Relaxed crystal structures

KCrO2 (P63/mmc), relaxed in r2SCAN+U:
{"group": "P6_3/mmc", "cell": {"a": 3.048, "c": 11.911}, "sites": [["K", "2c", "1/3", "2/3", 0.25], ["Cr", "2a", 0, 0, 0], ["O", "4f", "1/3", "2/3", 0.5858]]}

Sr3Cr2O8 (C2), relaxed in r2SCAN+U:
{"group": "C2", "cell": {"a": 9.632, "b": 5.56, "c": 7.441, "beta": 115.42}, "sites": [["Sr", "2a", 0, 0, 0], ["Sr", "4c", 0.203, 0.9638, 0.6095], ["Cr", "4c", 0.0943, 0.4648, 0.7833], ["O", "4c", 0.013, 0.7181, 0.2975], ["O", "4c", 0.0218, 0.2219, 0.3133], ["O", "4c", 0.1751, 0.4204, 0.0305], ["O", "4c", 0.2312, 0.4679, 0.6958]]}

Na3CrO4 (I-42m), relaxed in r2SCAN+U:
{"group": "I-42m", "cell": {"a": 5.055, "c": 9.11}, "sites": [["Cr", "2a", 0, 0, 0], ["Na", "2b", 0, 0, 0.5], ["Na", "4d", 0, 0.5, 0.25], ["O", "8i", 0.1994, 0.1994, 0.1027]]}

K2CrO3 (Cmc21), relaxed in r2SCAN+U:
{"group": "Cmc2_1", "cell": {"a": 11.736, "b": 6.884, "c": 5.395}, "sites": [["K", "8b", 0.1598, 0.667, 0.52], ["Cr", "4a", 0, 0.1499, 0.5543], ["O", "8b", 0.123, 0.2834, 0.5116], ["O", "4a", 0, 0.0795, 0.8861]]}

Ba2CrO4 (C2/m), relaxed in r2SCAN+U:
{"group": "C2/m", "cell": {"a": 12.441, "b": 5.836, "c": 7.546, "beta": 118.75}, "sites": [["Ba", "4i", 0.5347, 0, 0.2556], ["Ba", "4i", 0.8409, 0, 0.2323], ["Cr", "4i", 0.1821, 0, 0.2265], ["O", "4i", 0.3464, 0, 0.3485], ["O", "4i", 0.1077, 0, 0.3764], ["O", "8j", 0.1407, 0.247, 0.0705]]}

CrVO3 (R32), relaxed in r2SCAN+U:
{"group": "R32", "cell": {"a": 5, "c": 27.551}, "sites": [["V", "6c", 0, 0, 0.0509], ["Cr", "6c", 0, 0, 0.2009], ["V", "6c", 0, 0, 0.2998], ["Cr", "6c", 0, 0, 0.452], ["O", "9d", 0.6952, 0, 0], ["O", "9e", 0.693, 0, 0.5], ["O", "18f", 0.3043, -0.0019, 0.2489]]}

CrVO3 (P21/c), relaxed in r2SCAN+U:
{"group": "P2_1/n", "cell": {"a": 8.644, "b": 4.992, "c": 5.428, "beta": 122.03}, "sites": [["Cr", "4e", 0.9027, 0.7502, 0.9566], ["V", "4e", 0.0998, 0.7484, 0.549], ["O", "4e", -0.0011, 0.0552, 0.2464], ["O", "4e", 0.153, 0.596, 0.2483], ["O", "4e", 0.8469, 0.5944, 0.2457]]}
